Relaxed crystal structures

Fe3Rh4Ge (P4/mmm), relaxed in r2SCAN:
{"group": "P4/mmm", "cell": {"a": 4.051, "c": 6.498}, "sites": [["Fe", "1a", 0, 0, 0], ["Fe", "1b", 0, 0, 0.5], ["Fe", "1c", 0.5, 0.5, 0], ["Rh", "4i", 0, 0.5, 0.2545], ["Ge", "1d", 0.5, 0.5, 0.5]]}
